Relaxed structures: amorphous Si70Mg30 oxynitride with 34% N

A learned potential made each cell by melting and quenching, and DFT then relaxed it at 0 K.

A cell of the glass, with its volume free (Mg12N20O38Si28), relaxed in r2SCAN+rVV10:
98
Lattice="10.5236 0 0 0 10.5236 0 0 0 10.5236" pbc="T T T"
O 9.347 1.836 0.024
O 9.072 6.445 0.023
Mg 1.992 1.191 0.077
N 2.4 9.75 0.572
N 5.279 5.755 0.842
Si 4.526 7.342 0.76
Si 10.469 6.058 0.877
Mg 9.119 8.781 0.92
O 7.263 0.254 0.978
Si 8.62 1.098 1.253
O 2.067 2.496 1.555
N 0.187 7.558 1.651
N 10.422 4.597 1.786
O 2.478 5.08 1.845
O 9.678 0.06 1.931
Mg 4.085 1.965 1.906
Si 3.194 9.493 2.042
O 4.555 10.442 2.006
O 8.178 2.385 2.196
Si 1.384 3.87 2.167
N 3.78 7.801 2.296
O 7.672 8.276 2.306
Si 5.594 5.039 2.389
O 5.696 3.329 2.451
Mg 6.417 9.827 2.504
Si 2.959 6.307 2.791
O 7.054 5.668 2.861
Mg 8.884 4.449 3.083
Si 6.982 2.42 3.335
Si 0.182 7.316 3.288
Si 7.731 7.127 3.439
O 2.322 9.832 3.377
Mg 0.435 10.499 3.411
N 4.335 5.474 3.493
O 9.276 6.459 3.612
N 6.445 0.923 3.807
O 1.431 3.459 3.786
O 1.67 6.684 3.761
O 10.487 8.657 4.299
N 7.661 3.453 4.426
O 10.372 1.499 4.689
O 7.148 7.652 4.807
Mg 3.35 8.682 4.833
Si 0.592 2.908 5.054
Si 4.425 5.529 5.163
O 4.874 9.781 5.19
Si 6.121 0.187 5.27
O 10.235 4.237 5.486
O 5.884 5.193 5.698
Si 7.064 4.067 5.816
O 4.123 6.973 5.756
O 3.496 4.435 5.957
Si 0.193 8.334 5.966
Mg 9.194 0.825 6.144
O 10.133 6.822 6.054
N 1.865 8.164 6.205
O 8.058 5.241 6.369
N 7.212 0.396 6.503
N 1.497 2.624 6.458
Si 9.656 5.368 6.505
Mg 6.726 6.958 6.549
O 6.489 3.041 6.906
N 9.927 9.536 6.905
O 2.496 0.078 6.96
Si 2.69 3.658 7.097
Mg 3.069 6.661 7.387
Si 2.29 9.089 7.507
Si 1.923 1.421 7.608
O 6.082 8.576 7.589
Si 7.127 1.7 7.668
Mg 7.912 9.197 7.847
N 8.817 1.981 7.857
O 2.042 4.977 7.926
N 3.255 2.424 8.131
O 8.068 7.228 8.129
N 9.823 5.235 8.188
N 3.554 8.537 8.464
O 5.082 6.37 8.65
Si 10.422 9.775 8.563
N 0.7 0.875 8.761
Si 5.169 8.101 8.787
N 1.175 8.716 8.819
N 6.001 1.354 8.874
Si 0.72 4.812 8.955
Si 9.938 2.063 9.07
Si 8.53 6.029 9.059
Si 4.652 2.297 9.17
O 0.558 3.259 9.341
O 7.251 5.051 9.411
O 4.905 3.882 9.459
O 9.135 9.581 9.518
Si 5.677 5.242 9.74
Si 2.459 8.55 9.935
O 1.003 5.777 10.173
N 5.456 8.477 10.418
Mg 5.577 0.081 10.471
O 4.04 1.577 10.514
O 3.073 7.129 10.488

A cell of the glass, with its volume free (Mg12N20O40Si29), relaxed in r2SCAN+rVV10:
101
Lattice="10.7047 0 0 0 10.7047 0 0 0 10.7047" pbc="T T T"
Si 5.456 0.478 0.015
O 3.003 3.373 0.394
O 6.942 4.538 0.457
O 8.683 8.171 0.505
N 8.736 2.641 0.557
Si 3.57 4.838 0.584
N 6.164 9.729 0.586
Mg 1.602 2.152 0.662
Mg 10.217 7.046 0.735
Si 4.983 8.45 0.656
Si 7.081 2.962 0.795
Si 5.793 5.661 0.755
N 9.887 0.213 1.073
Si 9.563 4.085 1.104
N 2.341 5.913 1.12
O 4.318 0.813 1.151
N 6.136 7.283 1.186
O 0.466 3.621 1.336
Si 7.422 8.594 1.344
N 0.947 8.374 1.438
O 1.776 0.248 1.467
N 3.625 8.838 1.642
Si 0.402 9.918 1.647
Si 2.352 7.568 1.817
O 4.739 4.957 1.921
Si 3.299 10.5 1.954
Si 1.312 4.896 2.122
O 6.554 2.775 2.385
O 0.141 5.952 2.377
N 8.773 4.337 2.566
Mg 9.499 1.101 2.873
N 7.818 9.06 2.953
Mg 5.148 1.63 3.316
O 10.531 9.916 3.259
O 3.52 0.46 3.388
N 2.027 4.096 3.429
O 2.865 7.047 3.364
Si 7.814 3.336 3.459
Mg 3.964 4.642 3.736
Mg 9.674 5.602 3.812
Si 9.255 8.938 3.848
O 0.33 1.804 3.885
O 8.28 1.947 4.07
O 9.628 7.423 4.311
Si 1.067 3.139 4.43
Mg 6.471 9.184 4.437
O 4.518 2.998 4.649
O 6.003 0.396 4.707
O 7.313 4.34 4.693
Si 3.668 7.465 4.682
O 4.535 8.802 4.693
O 4.814 6.261 5.022
O 10.602 4.231 5.088
Mg 3.716 10.532 5.119
Mg 0.193 0.244 5.185
O 9.299 9.678 5.315
O 1.87 10.054 5.649
O 1.796 2.515 5.767
O 2.585 7.468 5.893
N 6.99 7.851 6.131
Si 6.223 0.924 6.238
Mg 9.569 7.746 6.222
Si 4.567 2.732 6.263
Si 7.284 3.903 6.269
Si 5.849 6.625 6.318
N 6.297 2.596 6.577
Si 2.088 8.815 6.65
N 4.468 0.971 6.661
Si 10.221 4.419 6.696
O 8.751 3.66 6.883
O 6.405 5.187 6.927
N 7.335 10.656 7.041
O 9.863 5.964 7.055
O 0.621 8.391 7.226
O 10.245 0.76 7.345
Si 2.058 3.027 7.327
N 3.635 3.666 7.293
Si 7.293 8.935 7.407
O 4.721 6.919 7.542
N 3.35 9.352 7.727
N 0.71 3.934 7.796
Si 8.801 0.082 7.878
Si 3.624 0.382 8.033
N 2.193 1.364 8.144
N 8.94 9.029 8.053
Mg 4.689 4.987 8.328
Si 4.549 8.319 8.437
O 6.083 8.843 8.473
Si 0.678 0.813 8.6
Si 10.527 8.623 8.679
Mg 10.624 5.497 8.997
O 0.552 10.001 9.207
O 4.597 0.353 9.337
O 8.58 0.747 9.328
O 0.112 7.34 9.53
O 0.203 1.763 9.857
O 4.18 8.109 9.97
N 4.684 5.446 10.199
Si 9.46 1.263 10.599
O 6.282 1.866 10.624
O 9.697 5.212 10.669

A cell of the glass, with its volume free (Mg12N20O38Si28), relaxed in r2SCAN+rVV10:
98
Lattice="10.708 0 0 0 10.708 0 0 0 10.708" pbc="T T T"
O 0.047 2.35 0.147
Mg 7.209 5.874 0.103
O 2.713 1.575 0.153
O 1.729 6.675 0.169
O 9.875 8.867 0.169
Si 8.236 9.123 0.241
Si 0.375 9.929 0.341
O 5.188 9.62 0.406
N 5.154 6.738 0.646
Si 3.564 2.968 0.69
O 9.14 6.566 0.652
Si 7.925 3.172 0.878
O 1.8 9.171 0.86
N 2.554 4.128 1.307
Si 1.731 7.614 1.504
O 10.635 0.149 1.57
Si 10.241 1.738 1.591
O 4.756 2.325 1.601
N 7.793 4.632 1.643
N 8.615 1.982 1.85
N 7.612 9.478 1.754
Si 9.178 5.575 1.913
Si 5.961 9.777 1.91
O 10.608 4.79 1.973
Si 4.655 7.042 2.245
O 3.045 7.214 2.314
Si 1.277 4.025 2.374
O 0.581 7.596 2.606
N 0.745 2.368 2.659
O 5.134 8.546 2.675
N 5.574 0.255 3
Si 4.851 1.773 3.119
O 9.123 6.54 3.306
Mg 7.46 1.333 3.403
Mg 8.208 8.477 3.455
Si 1.732 1.438 3.596
O 5.041 6.17 3.554
O 3.291 1.813 3.656
O 1.665 4.442 3.879
Si 10.501 7.239 4.028
O 5.889 2.535 4.077
N 1.26 0.144 4.427
Mg 4.998 9.495 4.429
O 9.804 8.606 4.596
O 6.728 8.456 4.674
O 8.237 0.296 4.856
Si 4.699 6.035 5.15
Si 1.639 5.199 5.31
N 0.566 6.5 5.298
O 3.185 5.7 5.423
Mg 10.196 10.351 5.423
O 5.728 4.874 5.673
O 3.705 10.022 5.739
Si 2.196 10.65 5.854
Mg 5.73 2.782 6.024
Si 6.678 7.876 6.178
Si 7.502 0.1 6.296
N 5.004 7.338 6.293
O 6.113 0.867 6.535
O 2.363 1.451 6.48
O 7.578 6.541 6.511
N 1.466 4.068 6.587
N 1.083 9.771 6.818
Mg 0.223 7.699 6.945
Si 6.733 5.204 6.986
N 7.093 9.262 7.088
O 8.905 0.149 7.252
Si 2.57 2.865 7.251
O 4.181 3.059 7.327
N 7.193 3.642 7.355
Mg 4.808 9.97 7.492
Si 4.556 6.876 8.009
Si 0.554 4.197 8.071
O 9.786 3.51 8.235
O 5.673 5.628 8.21
O 9.43 8.275 8.159
Si 8.442 9.531 8.17
Si 1.631 9.853 8.402
N 0.433 5.847 8.557
O 3.18 10.349 8.615
N 1.632 2.92 8.737
Si 8.245 3.803 8.712
N 3.205 6.183 8.689
Mg 5.537 3.478 8.785
N 4.98 8.297 8.813
O 1.381 8.301 8.906
O 8.147 5.404 9.1
Si 1.73 6.714 9.171
Mg 9.517 6.7 9.441
N 0.867 0.105 9.665
O 8.079 10.135 9.65
Si 1.27 1.802 9.932
N 7.472 2.983 10
O 4.357 3.702 10.217
O 7.228 7.923 10.331
Si 5.547 8.1 10.332
Mg 3.555 5.45 10.633
Mg 3.369 10.372 10.558

A cell of the glass, with its volume free (Mg13N20O39Si28), relaxed in r2SCAN+rVV10:
100
Lattice="10.7658 0 0 0 10.7658 0 0 0 10.7658" pbc="T T T"
Mg 9.441 0.12 0.026
O 0.614 0.015 0.079
Mg 4.825 5.733 0.121
Si 8.116 6.153 0.11
O 0.763 3.165 0.395
Si 1.231 4.837 0.368
O 9.039 7.564 0.357
Si 1.632 9.668 0.633
O 2.665 5.033 1.014
N 5.134 10.428 0.964
N 9.256 1.968 1.147
O 0.211 5.88 1.071
O 0.744 8.418 1.105
Si 3.732 0.587 1.234
Si 10.36 7.334 1.356
O 4.246 2.165 1.551
O 7.786 5.691 1.664
Si 10.752 2.523 1.776
N 2.527 10.369 1.949
O 5.222 5.198 2.08
O 7.058 3.263 2.268
O 6.895 8.715 2.349
Si 6.155 10.109 2.314
O 7.229 0.583 2.36
Si 8.044 1.965 2.372
O 0.839 1.428 2.588
Si 6.71 4.83 2.62
O 10.763 3.819 2.695
Mg 3.401 4.84 2.793
O 9.831 7.455 2.865
Mg 7.888 7.272 3.028
Si 1.653 0.235 3.297
O 5.098 10.264 3.547
O 8.903 2.088 3.753
O 0.646 9.912 3.97
N 1.745 5.308 4.099
N 7.094 5.511 4.137
Si 0.417 4.124 4.258
O 2.859 0.62 4.358
Mg 0.131 6.788 4.368
Si 4.029 10.307 4.723
N 9.951 5.086 4.867
O 9 10.439 4.889
O 4.227 4.806 5.003
Si 8.587 1.238 5.09
O 6.957 1.323 5.123
N 0.93 2.776 5.096
O 3.273 8.92 5.085
Si 8.373 5.15 5.237
Si 10.405 9.697 5.261
Si 2.626 5.322 5.523
N 10.218 8.122 5.799
Mg 6.035 6.101 5.967
O 4.943 10.613 6.059
O 7.818 3.973 6.271
O 8.054 6.477 6.251
Si 5.943 1.134 6.357
Si 4.415 3.873 6.438
O 5.19 7.779 6.427
Si 3.588 7.999 6.406
N 9.359 1.806 6.477
N 2.56 6.69 6.474
O 0.339 10.441 6.536
Si 1.558 2.821 6.579
N 5.075 2.433 6.79
N 2.708 4.064 6.811
Si 9.102 7.528 7.029
Si 8.755 3.162 7.336
Mg 1.018 7.845 7.309
Mg 6.189 9.237 7.275
Si 10.555 0.937 7.429
O 5.186 4.971 7.376
O 6.9 0.357 7.483
N 1.191 1.831 7.835
O 10.025 4.074 7.845
O 7.981 8.491 7.751
O 3.021 8.772 7.783
N 10.22 6.862 8.125
Mg 5.868 3.312 8.562
Mg 3.285 5.277 8.575
Si 8 0.819 8.7
N 7.799 2.572 8.65
N 9.672 0.542 8.796
Si 10.224 5.373 8.867
N 5.298 9.344 9.189
Si 3.797 8.535 9.279
O 1.065 5.128 9.499
O 3.85 6.932 9.555
Mg 7.328 8.479 9.657
Mg 1.292 1.558 9.81
O 5.453 1.528 9.866
N 4.396 3.953 9.877
N 9.039 5.063 10.043
N 7.507 10.617 10.062
Si 5.806 10.667 10.171
Mg 8.76 3.149 10.326
O 6.711 6.67 10.277
O 2.709 9.204 10.296
O 3.089 1.257 10.529
Si 4.292 2.499 10.624

A cell of the glass, with its volume free (Mg12N20O40Si29), relaxed in r2SCAN+rVV10:
101
Lattice="10.6588 0 0 0 10.6588 0 0 0 10.6588" pbc="T T T"
O 4.518 0.777 0.073
O 8.304 3.705 0.066
N 1.171 9.843 0.148
N 0.874 4.139 0.156
O 2.877 6.037 0.262
N 0.475 7.033 0.329
O 5.653 3.141 0.364
N 5.56 6.626 0.447
Si 5.588 10.297 0.695
Si 1.391 5.619 0.764
O 7.015 0.253 1.106
Si 7.078 3.482 1.062
Si 0.867 8.518 1.237
N 9.768 1.059 1.255
Mg 10.073 3.097 1.307
Mg 2.802 10.399 1.421
O 4.623 9.659 1.788
Si 5.691 6.106 2.029
Si 8.309 0.79 2.056
O 2.233 8.51 2.105
N 6.855 4.83 2.167
O 10.261 8.822 2.235
N 7.707 2.453 2.354
O 1.481 5.737 2.401
O 2.362 1.061 2.913
O 2.898 3.608 2.858
N 4.272 5.953 2.918
O 6.256 7.549 2.864
Mg 4.009 8.13 2.862
Si 2.788 5.208 3.229
N 0.248 3.146 3.417
Si 7.362 3.755 3.396
N 8.295 10.387 3.431
Si 1.825 2.593 3.549
Si 9.387 9.106 3.564
O 8.679 7.588 3.878
Si 7.098 7.427 4.243
O 6.029 3.432 4.281
O 8.628 4.236 4.335
Si 2.991 0.687 4.46
N 4.489 10.519 4.497
Mg 6.543 10.598 4.626
Si 10.042 3.446 4.803
Mg 4.875 5.205 4.842
N 2.629 5.362 4.938
O 6.658 6.05 4.938
O 3.744 7.974 4.876
O 10.362 8.968 4.936
N 2.359 2.146 5.143
N 2.198 10.111 5.323
O 6.839 8.613 5.434
Mg 10.322 6.894 5.628
Si 3.772 9.465 5.616
Si 5.944 2.863 5.828
Si 2.866 6.821 5.754
N 9.828 2.21 5.95
O 10.443 4.817 5.971
Si 0.969 9.227 5.996
N 6.107 1.264 6.097
Mg 7.885 5.245 6.197
Mg 2.828 3.74 6.347
O 4.75 3.796 6.333
O 7.423 3.392 6.394
N 1.495 7.618 6.368
Mg 0.962 1.445 6.627
O 4.288 6.364 6.586
O 8.593 6.994 6.626
Si 7.507 8.164 6.942
Si 8.644 2.528 7.075
O 3.942 9.254 7.248
N 0.504 10.183 7.345
O 8.393 9.399 7.487
Si 0.078 4.428 7.621
Si 6.347 1.099 7.732
O 6.716 5.247 7.819
Si 5.395 6.144 7.777
N 1.396 3.429 7.919
O 9.243 3.789 8.036
N 6.178 7.722 8.016
O 7.937 1.464 8.05
O 5.948 10.294 8.128
Si 9.81 9.7 8.232
O 0.052 5.798 8.481
Si 5.074 8.991 8.548
O 5.446 2.125 8.64
O 10.43 8.268 8.785
O 4.403 5.654 8.943
Mg 1.811 8.957 8.888
Mg 7.999 4.828 9.229
O 3.772 8.138 9.413
O 9.523 10.576 9.533
Si 10.176 6.883 9.59
Si 1.586 3.1 9.667
O 8.598 6.628 9.821
O 0.856 1.642 9.878
O 3.211 2.876 9.89
Si 4.684 2.274 10.055
Si 4.153 6.633 10.212
Mg 7.006 7.64 10.174
O 5.875 9.218 10.162
Si 10.64 0.446 10.632

A cell of the glass, with its volume free (Mg12N20O38Si28), relaxed in r2SCAN+rVV10:
98
Lattice="10.556 0 0 0 10.556 0 0 0 10.556" pbc="T T T"
O 2.403 8.653 0.222
Si 3.271 10.079 0.209
O 9.474 4.433 0.375
O 9.093 0.889 0.654
Mg 0.886 5.189 0.672
Si 10.265 10.247 0.686
O 5.208 2.871 1.236
N 6.493 9.688 1.154
N 5.317 6.681 1.33
O 0.16 7.094 1.292
O 2.473 6.318 1.4
Si 1.728 7.715 1.389
O 0.949 0.297 1.513
Si 9.086 7.437 1.462
N 9.204 9.169 1.53
Si 7.965 10.36 1.462
Mg 9.864 2.84 1.56
N 3.592 10.377 1.879
Mg 5.344 0.976 1.972
O 0.898 3.888 2.156
Mg 5.019 8.716 2.167
O 7.566 0.978 2.554
Si 6.342 6.392 2.645
N 8.11 6.529 2.603
Si 4.99 3.542 2.704
O 1.745 8.656 2.729
Si 2.049 10.315 2.684
O 3.42 4.058 2.817
Mg 3.819 6.155 2.795
Si 1.883 4.243 3.385
N 5.821 4.859 3.398
O 9.868 1.847 3.498
O 5.28 2.233 3.601
N 5.519 7.514 3.649
O 2.096 5.869 3.903
Si 8.424 1.14 3.959
N 1.767 0.595 4.08
O 10.203 5.884 4.185
Si 8.605 6.186 4.297
O 8.409 10.189 4.49
Si 0.718 1.799 4.561
O 7.526 2.146 4.796
N 1.455 3.388 4.775
O 5.049 0.403 4.946
Si 0.938 6.536 4.92
O 8.554 7.65 4.953
Si 5.933 1.862 5.189
Si 6.111 4.825 5.186
N 7.794 5.055 5.248
Si 5.255 7.653 5.295
O 0.687 8.059 5.379
O 3.812 8.338 5.525
Si 8.092 9.017 5.628
Mg 2.851 0.15 5.773
O 10.488 1.442 5.939
O 5.336 6.101 5.882
N 5.448 3.361 5.985
N 6.418 8.781 6.023
O 1.308 5.758 6.282
Si 5.512 10.176 6.349
Si 1.614 4.102 6.406
O 3.059 1.94 6.486
O 6.506 0.892 6.693
Si 0.123 8.723 6.833
N 9.082 9.411 6.931
Si 4.086 3.02 7.05
Mg 8.541 4.231 6.965
N 0.186 3.784 7.224
Mg 3.075 8.485 7.314
N 1.409 9.741 7.281
Si 10.19 2.241 7.359
N 3.071 4.322 7.391
N 4.209 10.182 7.365
O 8.593 2.344 7.623
Mg 8.057 0.48 7.827
O 10.474 7.538 7.932
Mg 0.218 5.672 8.127
O 3.173 6.996 8.316
O 4.641 2.246 8.533
O 8.843 5.439 8.489
O 0.188 1.332 8.568
Si 1.126 0.017 8.711
Si 4.061 0.625 8.679
Si 3.021 5.499 8.706
Mg 8.781 8.182 8.719
O 7.487 9.718 9.19
N 2.539 0.508 9.535
O 1.595 5.217 9.453
O 5.896 7.705 9.583
O 4.337 5.211 9.7
O 0.117 9.717 9.778
Mg 5.388 3.514 9.982
Si 8.391 5.305 10.04
Si 6.18 9.28 10.045
N 4.804 10.29 9.956
N 6.771 4.981 10.151
Si 5.607 6.213 10.295
O 8.59 6.986 10.5
